Relaxed structures: amorphous In94Ge6 oxide

A learned potential made each cell by melting and quenching, and DFT then relaxed it at 0 K.

A cell of the glass, with its volume free (Ge3In36O60), relaxed in r2SCAN+rVV10:
99
Lattice="10.9578 0 0 0 10.9578 0 0 0 10.9578" pbc="T T T"
In 9.829 9.306 0.048
O 5.717 10.489 0.01
In 1.462 7.387 0.096
O 6.154 5.753 0.278
Ge 4.837 7.001 0.294
In 10.242 3.888 0.444
O 0.743 5.398 0.521
Ge 7.929 6.198 0.636
O 3.325 6.226 0.663
In 2.47 4.205 0.777
In 7.38 0.56 0.857
In 5.975 3.736 1.004
O 2.65 8.988 0.983
O 3.56 0.977 1.195
O 8.055 4.419 1.387
O 5.548 8.024 1.548
O 0.007 8.249 1.54
O 0.81 0.258 1.656
In 4.465 9.839 1.679
O 8.91 10.252 1.768
O 8.15 6.928 2.244
O 8.171 1.774 2.343
O 10.535 3.12 2.398
O 5.854 0.263 2.649
In 10.175 0.945 2.64
In 1.468 9.473 2.661
O 5.107 3.324 2.787
O 2.416 4.311 2.901
In 9.401 8.499 3.038
In 4.039 1.457 3.205
In 8.468 3.701 3.297
O 3.292 10.317 3.536
In 6.487 7.299 3.646
O 10.8 9.889 3.934
In 7.437 0.479 3.987
In 3.187 5.907 4.03
O 4.451 7.546 3.956
In 0.81 3.611 4.149
O 7.132 5.218 4.212
O 1.821 7.829 4.182
O 7.704 8.992 4.151
O 9.898 6.996 4.544
O 9.508 1.211 4.619
O 1.484 1.733 4.794
In 5.604 3.711 4.837
O 7.317 2.583 4.868
O 9.799 4.152 4.87
Ge 0.564 7.015 5.148
O 4.478 1.923 5.196
O 1.411 5.442 5.244
In 3.506 9.068 5.212
O 4.306 5.07 5.614
In -0.001 0.155 5.667
In 8.467 5.831 5.814
O 6.658 7.216 5.89
O 7.367 10.866 5.89
In 8.987 2.656 6.211
In 2.856 1.254 6.446
In 7.876 8.955 6.449
O 1.669 10.328 6.626
O 4.221 10.536 6.609
O 0.619 7.531 6.817
O 3.693 7.773 6.838
In 5.269 6.298 7.097
In 6.039 0.635 7.154
O 9.746 10.059 7.216
O 10.669 1.798 7.252
O 8.779 7.296 7.32
O 8.947 4.496 7.43
O 2.475 2.881 7.672
O 7.818 1.797 7.817
In 2.153 6.461 7.782
O 6.159 4.491 7.913
O 6.262 9.556 7.973
In 0.567 9.252 8.172
O 4.947 1.815 8.336
In 3.92 9.293 8.424
In 4.231 3.725 8.488
O 0.669 5.202 8.537
In 0.639 3.144 8.599
O 3.83 5.696 8.577
In 9.439 0.715 8.693
In 9.841 6.256 8.685
In 7.734 3.578 8.998
O 2.217 8.177 9.104
O 3.183 0.028 9.47
O 5.04 7.884 9.747
O 10.71 7.889 9.694
O 9.655 2.713 9.752
O 0.125 10.686 9.756
In 6.814 9.055 9.858
O 8.326 10.568 10.088
O 8.805 5.285 10.234
In 4.678 1.29 10.328
O 1.302 2.724 10.643
O 6.707 2.295 10.652
O 4.189 3.459 10.706
O 8.153 7.778 10.71
In 1.748 0.603 10.861
